Relaxed structures from a DFT study of the intrinsic stacking fault on (111) in a random zinc-blende Ga0.75In0.25Sb alloy

They can include metastable forms and reference structures, such as a clean host or a free molecule. Learned potentials proposed many of the starting structures, and made any amorphous part.

The alloy (54 Ga, 18 In and 72 Sb atoms), relaxed in r2SCAN:
144
Lattice="13.2351 -7.6413 0 0 15.2826 0 -2.2059 1.2735 21.6419" pbc="T T T"
In 11.062 -1.266 0.44
Ga 6.65 6.388 0.424
Ga 0.014 10.195 0.419
Ga 4.421 10.165 0.391
Ga 13.177 -5.113 0.533
In 6.622 -1.324 0.469
In 4.39 2.621 0.459
Ga 8.856 2.611 0.476
Ga 11.011 6.349 0.483
Ga 2.195 6.418 0.485
Ga 8.817 10.118 0.454
Ga 2.12 13.961 0.485
Sb 8.874 -5.114 3.141
Sb 6.74 6.337 3.111
Sb -0.117 10.085 3.092
Sb 4.535 10.276 3.067
Sb 2.081 14.065 3.138
Sb -0.036 2.547 3.217
Sb 8.806 2.53 3.183
Sb 11.015 6.337 3.177
Sb 2.089 6.353 3.16
Sb 6.749 -1.311 3.283
Sb 11.033 -1.315 3.27
Sb 4.404 2.73 3.259
Ga 11.015 3.789 4.032
Ga 8.865 7.654 4.039
Ga 6.72 -3.844 4.064
Ga 11.023 -3.843 4.12
In 4.408 0.048 4.075
Ga 8.897 0.008 4.104
Ga 2.134 3.849 4.098
Ga 6.653 3.864 4.074
Ga -0.05 7.615 4.107
In 4.43 7.646 4.062
In 2.16 11.421 4.064
Ga -0.076 15.295 4.077
Sb 6.728 -3.853 6.724
Sb 11.126 3.742 6.7
Sb 6.52 3.926 6.724
Sb 8.854 7.762 6.707
Sb 11.061 -3.836 6.799
Sb 8.942 -0.041 6.757
Sb 2.143 3.832 6.768
Sb 0.012 7.601 6.784
Sb -0.048 15.259 6.759
Sb 4.274 0.067 6.856
Sb 4.4 7.687 6.877
Sb 2.11 11.362 6.869
Ga 4.319 5.128 7.625
Ga 6.651 8.933 7.629
Ga 11.043 -6.35 7.688
Ga 8.883 -2.562 7.661
Ga 2.09 1.3 7.673
In 6.646 1.293 7.703
Ga 11.09 1.256 7.672
Ga -0.011 5.088 7.683
In 8.873 5.122 7.651
Ga 2.155 8.857 7.729
Ga -0.016 12.726 7.677
In 4.417 12.7 7.705
Sb 8.857 -2.524 10.346
Sb 2.079 1.215 10.336
Sb 4.28 5.131 10.276
Sb 6.726 8.993 10.27
Sb 11.06 1.281 10.352
Sb -0.024 5.06 10.365
Sb 2.092 8.861 10.383
Sb 11.034 8.9 10.38
Sb 0.018 12.719 10.356
Sb 4.428 -2.418 10.492
Sb 6.759 1.246 10.507
Sb 8.952 5.036 10.452
Ga 8.862 -5.052 11.197
Ga 11.056 -1.247 11.198
In 6.605 6.365 11.247
Ga 6.683 -1.284 11.319
Ga -0.023 2.53 11.271
In 4.381 2.517 11.308
Ga 8.921 2.538 11.333
Ga 2.132 6.354 11.275
Ga 11.1 6.363 11.272
Ga -0.027 10.206 11.27
In 4.401 10.187 11.318
Ga 2.169 14.012 11.293
Sb 8.696 10.238 13.847
Sb 11.143 -1.167 13.852
Sb 0.122 2.474 13.946
Sb 11.14 6.338 13.928
Sb 6.553 -1.335 13.97
Sb 8.849 2.688 13.988
Sb 6.449 6.312 14.047
Sb 2.2 6.359 13.961
Sb 0.015 10.227 13.95
Sb 2.229 13.981 13.977
Sb 4.422 2.516 14.119
Sb 4.371 10.149 14.129
In 11.037 -3.809 14.777
Ga 0.056 7.706 14.807
Ga 0.056 15.235 14.832
Ga 4.411 -0.045 14.884
In 8.831 0.028 14.912
Ga 2.238 3.836 14.884
Ga 6.609 3.817 14.908
Ga 11.076 3.85 14.887
In 8.797 7.61 14.852
Ga 6.565 11.446 14.892
Ga 2.187 11.465 14.906
Ga 4.335 7.623 14.957
Sb 4.565 -0.109 17.547
Sb 2.295 3.893 17.54
Sb 0.01 7.814 17.48
Sb -0.012 15.159 17.483
Sb 10.912 -3.765 17.57
Sb 6.643 3.802 17.572
Sb 11.016 3.853 17.57
Sb 4.374 7.65 17.619
Sb 6.638 11.416 17.564
Sb 2.209 11.468 17.588
Sb 8.864 0.002 17.723
Sb 8.684 7.556 17.657
In 2.253 1.223 18.445
Ga 4.453 12.662 18.435
Ga 8.766 -2.555 18.518
Ga 6.655 1.289 18.46
Ga 11.06 1.337 18.45
Ga 8.804 5.05 18.515
Ga 4.483 5.118 18.458
In -0.026 5.191 18.472
Ga 2.201 8.947 18.495
Ga 6.566 8.905 18.501
In 10.988 8.884 18.519
Ga -0.003 12.691 18.487
Sb 6.605 1.413 21.125
Sb 4.515 5.162 21.141
Sb -2.09 8.995 21.125
Sb 4.438 12.589 21.115
Sb 8.786 -2.672 21.187
Sb 8.853 5.101 21.207
Sb 2.206 8.886 21.204
Sb 6.632 8.891 21.193
Sb 0.002 12.729 21.191
Sb 2.063 1.217 21.256
Sb -0.164 5.186 21.279
Sb 10.998 8.909 21.33

The alloy (54 Ga, 18 In and 72 Sb atoms), relaxed in r2SCAN:
144
Lattice="13.2351 -7.6413 0 0 15.2826 0 0 -2.5471 21.6435" pbc="T T T"
In 6.581 -1.222 0.428
Ga 8.866 2.567 0.438
Ga 6.621 6.344 0.396
Ga 4.321 10.168 0.386
In 8.804 -5.128 0.466
Ga 11.067 -1.197 0.466
In 0.024 2.558 0.51
Ga 4.421 2.578 0.506
Ga 11.018 6.286 0.463
Ga 2.216 6.402 0.456
Ga 0.013 10.185 0.464
Ga 2.176 13.955 0.53
Sb 8.953 2.517 3.12
Sb 2.09 6.281 3.119
Sb 11.068 6.343 3.149
Sb 6.732 6.45 3.071
Sb 4.283 10.266 3.06
Sb 2.184 -1.292 3.214
Sb 11.022 -1.284 3.178
Sb 6.614 -1.104 3.233
Sb 4.306 2.515 3.178
Sb 0.005 10.17 3.163
Sb 8.941 -5.126 3.281
Sb 13.232 -5.134 3.322
Ga 13.221 -0.015 4.039
Ga 11.081 3.831 4.04
In 4.37 7.636 4.047
Ga 13.232 -7.68 4.116
In 6.596 -3.778 4.068
Ga 11.088 -3.805 4.114
Ga 4.352 0.009 4.1
Ga 8.859 0.036 4.061
Ga 2.166 3.797 4.113
In 6.641 3.822 4.072
Ga 8.916 7.62 4.062
Ga 2.146 11.469 4.079
Sb 8.72 0.101 6.713
Sb 11.064 3.939 6.708
Sb 0.093 7.569 6.706
Sb 8.934 7.611 6.724
Sb 11.14 -3.858 6.764
Sb 6.47 -3.759 6.85
Sb 0.036 -0.023 6.797
Sb 4.353 0.006 6.768
Sb 2.223 3.784 6.789
Sb 2.164 11.433 6.761
Sb 6.61 3.869 6.885
Sb 4.318 7.554 6.855
Ga 6.524 1.308 7.625
In 11.069 1.301 7.649
Ga 8.863 5.115 7.634
Ga 11.091 -6.384 7.659
Ga 4.294 -2.522 7.68
In 8.841 -2.529 7.7
Ga 2.197 1.267 7.677
Ga 4.364 5.049 7.723
Ga 0.059 5.078 7.671
Ga 2.192 8.905 7.679
In 6.623 8.878 7.71
Ga 0.016 12.749 7.691
Sb 11.061 -6.343 10.347
Sb 4.282 -2.602 10.341
Sb 6.481 1.315 10.275
Sb 8.933 5.178 10.278
Sb 2.181 1.242 10.358
Sb 11.151 1.223 10.448
Sb 0.026 5.105 10.353
Sb 4.3 5.052 10.379
Sb 2.225 8.9 10.357
Sb 0.001 12.721 10.384
Sb 8.962 -2.575 10.503
Sb 6.633 9.044 10.495
Ga 0.028 2.572 11.196
Ga 11.069 6.415 11.211
Ga 8.885 -5.105 11.322
Ga 2.178 -1.287 11.27
In 6.589 -1.302 11.301
Ga 11.12 -1.274 11.325
Ga 4.332 2.543 11.268
In 8.805 2.545 11.252
Ga 2.176 6.385 11.268
In 6.609 6.366 11.332
Ga 0.071 10.181 11.269
Ga 4.377 10.193 11.292
Sb 2.324 -1.349 13.943
Sb 0.119 2.638 13.851
Sb 2.221 6.397 13.946
Sb 10.907 6.419 13.866
Sb 0.119 10.145 13.924
Sb 8.758 -5.163 13.976
Sb 11.049 -1.123 13.98
Sb 4.4 2.539 13.955
Sb 4.445 10.154 13.974
Sb 6.638 -1.314 14.108
Sb 8.652 2.48 14.052
Sb 6.582 6.316 14.145
In 0.013 0.007 14.818
Ga 4.454 0.011 14.845
In 11.008 3.779 14.832
Ga 2.253 3.883 14.819
Ga 2.271 11.41 14.814
Ga 6.62 -3.865 14.895
In 11.043 -3.785 14.873
Ga 8.808 -0.009 14.934
Ga 4.391 7.638 14.896
Ga 8.771 7.624 14.921
Ga 0.048 7.657 14.886
Ga 6.536 3.785 14.967
Sb 4.513 0.069 17.491
Sb 2.198 3.999 17.497
Sb 2.203 11.337 17.461
Sb 13.122 -7.577 17.618
Sb 6.768 -3.915 17.564
Sb 8.836 -0.023 17.606
Sb 13.218 0.018 17.572
Sb 10.895 3.726 17.63
Sb 6.569 3.807 17.631
Sb 4.401 7.648 17.573
Sb 8.833 7.607 17.599
Sb 11.075 -3.793 17.674
In 4.446 -2.575 18.438
Ga 6.622 8.856 18.442
Ga 10.968 -6.319 18.503
Ga 8.881 -2.545 18.481
Ga 11.015 1.225 18.507
Ga 6.66 1.274 18.51
In 2.224 1.365 18.457
In 13.201 5.04 18.501
Ga 4.401 5.13 18.484
Ga 8.773 5.064 18.468
Ga 0.011 5.154 18.501
Ga 2.19 8.875 18.467
Sb 8.839 4.958 21.14
Sb 6.484 8.858 21.117
Sb 11.022 -6.233 21.16
Sb 8.914 -2.475 21.156
Sb 6.63 1.237 21.217
Sb 11.059 1.235 21.196
Sb 0.042 5.123 21.199
Sb 4.407 5.087 21.185
Sb 2.167 8.919 21.165
Sb 4.24 -2.462 21.25
Sb 2.319 1.359 21.261
Sb 13.218 4.969 21.306

The alloy (54 Ga, 18 In and 72 Sb atoms), relaxed in r2SCAN:
144
Lattice="13.2351 -7.6413 0 0 15.2826 0 2.2059 1.2735 21.6447" pbc="T T T"
Ga 6.533 -1.312 0.431
In 11.03 -1.298 0.435
In 8.785 2.61 0.412
Ga 6.592 6.388 0.424
Ga 4.415 10.193 0.397
Ga 8.823 10.161 0.424
Ga 13.234 -5.154 0.514
Ga 4.391 2.521 0.518
In 2.242 6.387 0.485
Ga 11.055 6.374 0.459
Ga 0.048 10.255 0.478
Ga 2.22 13.98 0.53
Sb 6.503 -1.213 3.095
Sb 6.49 6.331 3.117
Sb 11.144 6.329 3.138
Sb 4.295 10.082 3.076
Sb 8.942 10.267 3.091
Sb 13.284 -5.108 3.186
Sb 4.396 2.541 3.207
Sb 13.226 2.534 3.185
Sb 8.807 2.725 3.22
Sb 2.215 13.971 3.21
Sb 11.158 -1.301 3.259
Sb 2.207 6.335 3.302
Ga 13.28 7.646 4.049
Ga 2.202 11.421 4.045
Ga 11.124 -3.83 4.073
Ga 4.361 0.012 4.08
Ga 13.298 0.015 4.11
In 8.818 0.05 4.06
Ga 2.216 3.797 4.123
Ga 6.553 3.845 4.094
Ga 11.056 3.849 4.067
Ga 4.373 7.614 4.1
In 8.819 7.629 4.059
In 6.565 11.432 4.051
Sb 11.137 -3.847 6.731
Sb 10.925 3.915 6.719
Sb 13.266 7.755 6.714
Sb 2.304 11.377 6.708
Sb 4.372 -0.023 6.761
Sb 13.35 -0.041 6.762
Sb 8.685 0.067 6.843
Sb 2.246 3.803 6.8
Sb 6.56 3.835 6.764
Sb 4.431 7.602 6.78
Sb 8.805 7.684 6.875
Sb 6.518 11.367 6.858
Ga 8.732 5.127 7.629
In 13.279 5.113 7.649
Ga 11.059 8.932 7.625
In 8.822 -2.579 7.703
Ga 13.298 -2.564 7.661
Ga 2.22 1.288 7.686
Ga 6.506 1.303 7.67
In 11.053 1.287 7.708
Ga 4.406 5.09 7.682
Ga 2.268 8.891 7.676
Ga 6.566 8.864 7.727
Ga 4.395 12.725 7.679
Sb 13.266 -2.525 10.347
Sb 6.491 1.219 10.331
Sb 8.688 5.132 10.28
Sb 11.131 8.989 10.27
Sb 2.202 1.259 10.376
Sb 4.386 5.063 10.363
Sb 2.232 8.921 10.359
Sb 6.502 8.866 10.38
Sb 4.423 12.717 10.358
Sb 8.834 -2.416 10.489
Sb 11.168 1.241 10.511
Sb 13.36 5.032 10.451
Ga 13.266 -5.052 11.202
Ga 2.232 6.393 11.202
Ga 6.574 -1.267 11.279
Ga 11.091 -1.29 11.322
Ga 4.383 2.529 11.257
In 8.795 2.517 11.307
Ga 13.326 2.538 11.341
Ga 6.54 6.36 11.274
In 11.017 6.359 11.253
Ga 4.384 10.202 11.274
In 8.812 10.19 11.319
Ga 2.273 14.006 11.271
Sb 13.107 -5.035 13.856
Sb 4.533 2.471 13.927
Sb 2.324 6.474 13.857
Sb 2.321 13.987 13.928
Sb 6.641 -1.298 13.958
Sb 10.968 -1.338 13.976
Sb 13.259 2.692 14
Sb 6.616 6.364 13.959
Sb 4.437 10.221 13.955
Sb 8.847 2.514 14.115
Sb 10.876 6.301 14.055
Sb 8.79 10.15 14.13
Ga 4.477 -0.044 14.828
In 2.221 3.831 14.78
Ga 6.652 3.829 14.839
Ga 4.467 7.7 14.83
Ga 10.972 -3.834 14.92
Ga 8.818 -0.048 14.869
In 13.245 0.029 14.915
Ga 8.762 7.618 14.943
In 13.212 7.622 14.857
Ga 2.263 11.494 14.868
Ga 6.607 11.477 14.894
Ga 11.02 3.812 14.955
Sb 4.41 -0.115 17.483
Sb 8.955 -0.11 17.53
Sb 6.694 3.879 17.482
Sb 4.41 7.808 17.51
Sb 2.201 11.506 17.544
Sb 11.031 -3.857 17.603
Sb 11.037 3.799 17.633
Sb 2.096 3.877 17.573
Sb 8.793 7.646 17.6
Sb 6.624 11.493 17.574
Sb 13.266 0.007 17.726
Sb 13.096 7.578 17.661
Ga 2.217 9.004 18.449
Ga 6.628 8.967 18.427
Ga 8.845 -2.593 18.486
Ga 13.186 -2.552 18.513
In 2.18 1.243 18.529
In 6.666 1.241 18.458
Ga 11.036 1.253 18.48
Ga 8.83 5.117 18.455
Ga 13.237 5.066 18.485
In 4.409 5.164 18.48
Ga 10.968 8.904 18.529
Ga 4.409 12.701 18.482
Sb 10.882 1.216 21.147
Sb 8.662 5.164 21.135
Sb 6.707 8.989 21.104
Sb 2.224 9.064 21.12
Sb 13.255 -2.699 21.174
Sb 8.827 -2.563 21.188
Sb 13.345 5.154 21.16
Sb 11.029 8.884 21.229
Sb 4.44 12.763 21.188
Sb 2.244 1.242 21.343
Sb 6.575 1.269 21.286
Sb 4.389 4.979 21.289

The alloy (54 Ga, 18 In and 72 Sb atoms), relaxed in r2SCAN:
144
Lattice="13.2351 -7.6413 0 0 15.2826 0 0 -2.5471 21.6437" pbc="T T T"
In 8.821 -2.57 0.437
In 0.036 5.103 0.447
Ga 4.424 5.12 0.405
Ga 8.852 5.137 0.395
Ga 6.592 8.87 0.399
Ga 2.196 8.975 0.406
Ga 4.318 12.691 0.418
Ga 2.196 1.233 0.543
In 6.603 1.289 0.452
Ga 11.065 1.335 0.451
Ga 13.231 5.08 0.47
Ga 11.02 8.852 0.466
Sb 4.268 -2.527 3.1
Sb 4.311 5.008 3.069
Sb 8.935 5.135 3.082
Sb 6.729 8.841 3.074
Sb 2.093 9.001 3.088
Sb 11.076 -6.343 3.152
Sb 2.189 1.269 3.217
Sb 11.029 1.299 3.162
Sb 13.232 5.115 3.158
Sb 8.977 -2.489 3.254
Sb 6.606 1.125 3.257
Sb 0.016 5.112 3.267
In 6.611 -3.79 4.026
Ga 11.069 3.843 4.022
In 4.369 7.633 4.043
Ga 8.921 7.638 4.013
Ga 11.103 -3.841 4.097
Ga 0 -0.006 4.074
Ga 4.351 -0.043 4.087
Ga 8.864 0.022 4.093
Ga 13.226 0.024 4.051
Ga 2.179 3.792 4.092
In 6.641 3.816 4.086
Ga 2.139 11.477 4.068
Sb 11.053 3.95 6.705
Sb 0.094 7.584 6.727
Sb 8.932 7.626 6.699
Sb 11.154 -3.893 6.762
Sb 6.478 -3.76 6.825
Sb 0.037 -0.011 6.779
Sb 4.357 -0.019 6.773
Sb 8.724 0.095 6.751
Sb 2.229 3.769 6.784
Sb 2.158 11.438 6.764
Sb 6.602 3.872 6.905
Sb 4.306 7.554 6.862
Ga 6.52 1.303 7.64
Ga 8.855 5.131 7.628
Ga 11.091 -6.401 7.676
In 8.854 -2.55 7.698
Ga 4.302 -2.539 7.686
Ga 2.203 1.255 7.679
In 11.069 1.315 7.673
Ga 4.355 5.049 7.732
Ga 0.065 5.074 7.661
Ga 2.191 8.914 7.701
In 6.619 8.881 7.7
Ga 0.01 12.76 7.682
Sb 4.289 -2.611 10.343
Sb 6.478 1.313 10.291
Sb 0.027 5.104 10.347
Sb 8.931 5.183 10.272
Sb 11.062 -6.352 10.359
Sb 2.184 1.238 10.36
Sb 4.292 5.049 10.385
Sb 2.223 8.902 10.376
Sb -0.001 12.727 10.378
Sb 8.966 -2.584 10.501
Sb 11.148 1.224 10.469
Sb 6.632 9.047 10.487
Ga 0.03 2.574 11.193
Ga 11.065 6.41 11.219
Ga 8.886 -5.109 11.324
Ga 2.184 -1.291 11.263
In 6.594 -1.308 11.305
Ga 11.121 -1.281 11.33
Ga 4.33 2.542 11.28
In 8.802 2.555 11.259
Ga 2.172 6.384 11.278
In 6.604 6.371 11.318
Ga 0.067 10.192 11.275
Ga 4.379 10.191 11.303
Sb 0.121 2.651 13.849
Sb 2.335 -1.346 13.934
Sb 10.898 6.424 13.872
Sb 0.108 10.166 13.929
Sb 8.759 -5.155 13.977
Sb 11.048 -1.13 13.988
Sb 4.402 2.546 13.968
Sb 2.217 6.401 13.959
Sb 4.442 10.163 13.983
Sb 6.644 -1.311 14.113
Sb 8.656 2.498 14.062
Sb 6.575 6.331 14.129
In 0.018 0.01 14.78
Ga 2.253 3.883 14.838
Ga 2.264 11.418 14.82
Ga 6.622 -3.865 14.9
In 11.045 -3.794 14.9
Ga 4.46 0.012 14.851
Ga 8.813 0.002 14.931
In 11.005 3.795 14.87
Ga 4.39 7.646 14.902
Ga 8.757 7.633 14.914
Ga 0.042 7.672 14.875
Ga 6.538 3.807 14.963
Sb 4.518 0.065 17.498
Sb 2.196 3.984 17.521
Sb 2.194 11.34 17.467
Sb 13.126 -7.593 17.573
Sb 6.766 -3.922 17.57
Sb 8.841 -0.015 17.603
Sb 13.211 0.03 17.555
Sb 6.572 3.836 17.625
Sb 8.808 7.612 17.591
Sb 4.4 7.651 17.581
Sb 11.074 -3.826 17.708
Sb 10.892 3.743 17.675
In 4.447 -2.585 18.432
Ga 10.969 -6.381 18.49
Ga 8.879 -2.543 18.462
Ga 11.016 1.231 18.514
In 2.212 1.334 18.455
Ga 6.667 1.308 18.474
Ga 4.396 5.137 18.49
Ga 8.767 5.094 18.497
In 13.208 5.058 18.527
Ga 0.003 5.17 18.473
Ga 2.187 8.872 18.457
Ga 6.611 8.862 18.483
Sb 11.05 -6.519 21.127
Sb 8.933 -2.479 21.112
Sb 6.637 1.397 21.147
Sb 0.019 5.22 21.14
Sb 2.151 8.927 21.137
Sb 4.304 -2.624 21.236
Sb 2.329 1.181 21.246
Sb 11.038 1.301 21.19
Sb 4.364 5.105 21.175
Sb 8.813 5.109 21.167
Sb 6.488 8.851 21.161
Sb 0.007 12.714 21.331

The alloy (54 Ga, 18 In and 72 Sb atoms), relaxed in r2SCAN:
144
Lattice="13.2351 -7.6413 0 0 15.2826 0 2.2059 1.2735 21.6441" pbc="T T T"
In 8.816 -2.602 0.415
In 13.275 -2.539 0.449
In 6.584 1.314 0.438
Ga 11.1 1.342 0.415
Ga 8.823 5.103 0.4
Ga 6.549 8.866 0.375
Ga 11.026 8.856 0.45
Ga 2.226 8.953 0.427
Ga 4.33 12.696 0.418
Ga 2.207 1.241 0.536
Ga 4.447 5.136 0.465
Ga 13.232 5.077 0.495
Sb 6.491 8.818 3.047
Sb 11.179 1.324 3.105
Sb 8.806 4.946 3.086
Sb 2.229 8.925 3.124
Sb 11.123 8.96 3.124
Sb 4.293 12.807 3.098
Sb 8.937 -2.626 3.225
Sb 2.199 1.312 3.206
Sb 6.476 1.317 3.244
Sb 4.404 5.099 3.162
Sb 13.236 5.105 3.188
Sb 13.286 -2.519 3.27
Ga 11.04 3.825 4.012
In 8.823 7.604 4.049
Ga 13.264 7.662 4.035
Ga 2.199 11.45 4.032
Ga 11.132 -3.835 4.094
Ga 4.327 0.005 4.1
Ga 13.311 0.023 4.055
In 8.85 0.056 4.057
Ga 2.236 3.833 4.105
Ga 6.572 3.831 4.082
Ga 4.361 7.609 4.058
In 6.552 11.428 4.069
Sb 13.359 -0.041 6.731
Sb 10.906 3.91 6.687
Sb 13.26 7.766 6.717
Sb 2.296 11.388 6.712
Sb 11.146 -3.847 6.759
Sb 4.362 -0.033 6.788
Sb 2.262 3.814 6.801
Sb 6.57 3.834 6.768
Sb 4.416 7.596 6.759
Sb 8.71 0.075 6.851
Sb 8.8 7.682 6.878
Sb 6.503 11.366 6.882
Ga 8.734 5.126 7.641
In 13.256 5.114 7.637
Ga 11.053 8.93 7.642
In 8.819 -2.577 7.704
Ga 13.31 -2.557 7.667
Ga 2.216 1.297 7.695
Ga 6.515 1.298 7.669
In 11.076 1.295 7.711
Ga 4.417 5.094 7.689
Ga 2.265 8.895 7.667
Ga 6.553 8.855 7.721
Ga 4.384 12.722 7.71
Sb 6.494 1.215 10.332
Sb 8.694 5.133 10.29
Sb 11.131 8.992 10.284
Sb 13.272 -2.52 10.352
Sb 2.201 1.265 10.386
Sb 13.351 5.034 10.442
Sb 4.393 5.064 10.367
Sb 2.232 8.921 10.351
Sb 6.496 8.861 10.377
Sb 4.422 12.719 10.382
Sb 8.834 -2.411 10.491
Sb 11.178 1.244 10.511
Ga 13.266 -5.046 11.213
Ga 2.236 6.394 11.202
Ga 6.579 -1.266 11.299
Ga 11.092 -1.287 11.323
Ga 4.389 2.529 11.26
In 8.798 2.512 11.304
Ga 13.332 2.542 11.338
Ga 6.543 6.36 11.28
In 11.016 6.363 11.268
Ga 4.378 10.198 11.277
In 8.803 10.192 11.313
Ga 2.261 14.007 11.27
Sb 13.104 -5.035 13.869
Sb 4.538 2.468 13.931
Sb 2.32 6.465 13.855
Sb 2.305 13.981 13.927
Sb 6.644 -1.3 13.981
Sb 10.964 -1.337 13.978
Sb 13.256 2.691 13.995
Sb 6.61 6.362 13.964
Sb 4.42 10.216 13.956
Sb 8.848 2.508 14.114
Sb 10.865 6.308 14.068
Sb 8.776 10.152 14.123
Ga 4.464 -0.051 14.819
In 2.228 3.825 14.789
Ga 6.661 3.829 14.845
Ga 4.458 7.696 14.826
Ga 10.961 -3.834 14.915
Ga 8.828 -0.045 14.899
In 13.247 0.029 14.908
Ga 11.019 3.815 14.942
In 13.207 7.62 14.872
Ga 2.25 11.492 14.882
Ga 6.59 11.465 14.898
Ga 8.748 7.629 14.953
Sb 4.4 -0.126 17.468
Sb 6.721 3.888 17.489
Sb 4.403 7.803 17.503
Sb 11.02 -3.851 17.595
Sb 8.979 -0.096 17.569
Sb 11.049 3.809 17.615
Sb 2.116 3.876 17.584
Sb 8.785 7.666 17.612
Sb 2.187 11.5 17.562
Sb 6.604 11.474 17.576
Sb 13.281 0.008 17.718
Sb 13.099 7.579 17.678
In 6.655 1.236 18.419
Ga 8.865 5.138 18.45
Ga 8.817 -2.599 18.467
Ga 13.185 -2.554 18.478
In 2.186 1.239 18.533
Ga 11.083 1.283 18.493
Ga 13.224 5.067 18.513
In 4.435 5.168 18.478
Ga 10.971 8.916 18.524
Ga 2.223 8.994 18.467
Ga 6.6 8.951 18.462
Ga 4.397 12.692 18.478
Sb 13.266 -2.7 21.109
Sb 11.138 1.339 21.149
Sb 8.823 5.225 21.115
Sb 6.562 8.905 21.14
Sb 2.251 9.035 21.132
Sb 8.685 12.665 21.138
Sb 6.51 1.194 21.222
Sb 13.244 5.134 21.187
Sb 11.005 8.92 21.204
Sb 4.362 12.737 21.166
Sb 2.223 1.246 21.337
Sb 4.559 5.018 21.275

The alloy (54 Ga, 18 In and 72 Sb atoms), relaxed in r2SCAN:
144
Lattice="13.2351 -7.6413 0 0 15.2826 0 -2.2059 1.2735 21.644" pbc="T T T"
In 8.812 -2.585 0.433
Ga 11.073 1.325 0.419
Ga 4.445 5.115 0.44
Ga 8.83 5.131 0.444
Ga 2.192 8.936 0.382
Ga 6.594 8.897 0.406
Ga -0.026 12.73 0.444
Ga 4.37 12.66 0.417
Ga 2.167 1.246 0.509
In 6.638 1.314 0.467
In 0.022 5.103 0.463
Ga 11.007 8.858 0.468
Sb 2.088 8.814 3.049
Sb 11.056 1.279 3.121
Sb 4.415 4.958 3.117
Sb 6.723 8.961 3.09
Sb 4.527 12.641 3.089
Sb -0.109 12.803 3.116
Sb 11.01 -6.324 3.157
Sb 2.072 1.314 3.166
Sb 8.826 5.124 3.154
Sb 8.88 -2.524 3.257
Sb 6.782 1.337 3.277
Sb -0.033 5.094 3.288
Ga 6.71 -3.831 4.049
In 4.417 0.018 4.035
Ga 11.015 3.811 4.016
Ga 8.86 7.667 4.022
Ga 11.031 -3.833 4.139
Ga 8.929 0.005 4.092
Ga 2.175 3.816 4.08
Ga 6.646 3.862 4.065
Ga -0.047 7.627 4.086
In 4.427 7.621 4.054
In 2.167 11.43 4.053
Ga -0.084 15.303 4.062
Sb 6.721 -3.84 6.726
Sb 11.114 3.747 6.701
Sb 6.504 3.93 6.728
Sb 8.847 7.772 6.706
Sb 11.07 -3.839 6.824
Sb 8.964 -0.054 6.759
Sb 4.281 0.057 6.833
Sb 2.17 3.817 6.767
Sb 0.009 7.606 6.78
Sb -0.052 15.26 6.761
Sb 4.39 7.687 6.881
Sb 2.1 11.371 6.869
Ga 6.642 8.942 7.629
Ga 11.039 -6.355 7.701
Ga 8.884 -2.568 7.678
Ga 2.099 1.287 7.672
In 6.655 1.286 7.686
Ga 11.093 1.262 7.683
Ga 0.009 5.086 7.676
Ga 4.318 5.134 7.651
In 8.859 5.13 7.654
Ga 2.148 8.865 7.728
Ga -0.027 12.728 7.684
In 4.407 12.702 7.715
Sb 2.082 1.211 10.333
Sb 4.277 5.138 10.297
Sb 6.722 8.999 10.272
Sb 8.854 -2.524 10.36
Sb 11.057 1.285 10.36
Sb -0.015 5.062 10.359
Sb 2.086 8.865 10.384
Sb 11.029 8.9 10.39
Sb 0.012 12.72 10.364
Sb 4.422 -2.414 10.498
Sb 6.761 1.243 10.494
Sb 8.946 5.041 10.455
Ga 8.858 -5.052 11.212
Ga 11.064 -1.248 11.193
Ga 6.678 -1.283 11.324
Ga -0.02 2.53 11.264
In 4.387 2.512 11.299
Ga 8.914 2.542 11.334
Ga 2.127 6.361 11.288
In 6.605 6.371 11.259
Ga 11.097 6.364 11.282
Ga -0.03 10.205 11.278
In 4.397 10.189 11.318
Ga 2.165 14.013 11.298
Sb 11.156 -1.174 13.847
Sb 0.131 2.469 13.937
Sb 11.142 6.341 13.937
Sb 8.698 10.241 13.864
Sb 6.551 -1.337 13.976
Sb 8.846 2.69 13.991
Sb 2.2 6.36 13.974
Sb 0.012 10.22 13.958
Sb 2.233 13.979 13.981
Sb 4.438 2.508 14.108
Sb 6.453 6.31 14.059
Sb 4.369 10.149 14.128
In 11.05 -3.812 14.781
Ga 0.053 7.703 14.835
Ga 0.063 15.236 14.836
Ga 4.411 -0.043 14.895
In 8.839 0.023 14.888
Ga 2.254 3.825 14.861
Ga 6.607 3.816 14.93
Ga 11.074 3.851 14.886
In 8.797 7.613 14.866
Ga 6.557 11.446 14.904
Ga 2.181 11.463 14.902
Ga 4.337 7.626 14.958
Sb 2.307 3.882 17.51
Sb -0.007 7.814 17.516
Sb -0.008 15.166 17.488
Sb 10.924 -3.758 17.573
Sb 4.549 -0.095 17.563
Sb 6.628 3.804 17.6
Sb 11.002 3.86 17.568
Sb 4.366 7.661 17.618
Sb 6.609 11.426 17.579
Sb 2.188 11.472 17.581
Sb 8.86 -0.004 17.694
Sb 8.675 7.567 17.67
Ga 4.413 12.679 18.44
Ga 8.76 -2.556 18.485
In 2.244 1.239 18.48
Ga 6.667 1.273 18.456
Ga 11.026 1.347 18.452
Ga 4.458 5.135 18.464
Ga 8.795 5.056 18.516
In 0.009 5.172 18.466
Ga 6.554 8.912 18.511
In 10.99 8.887 18.507
Ga 2.196 8.957 18.494
Ga -0.018 12.696 18.486
Sb 8.841 -2.699 21.123
Sb 6.729 1.327 21.105
Sb 11.044 1.382 21.11
Sb 4.432 5.224 21.133
Sb 4.301 12.665 21.103
Sb 8.81 5.122 21.192
Sb 2.174 8.916 21.182
Sb 6.597 8.922 21.189
Sb -0.046 12.741 21.174
Sb 2.113 1.197 21.294
Sb 0.127 5.024 21.258
Sb 11.017 8.897 21.305
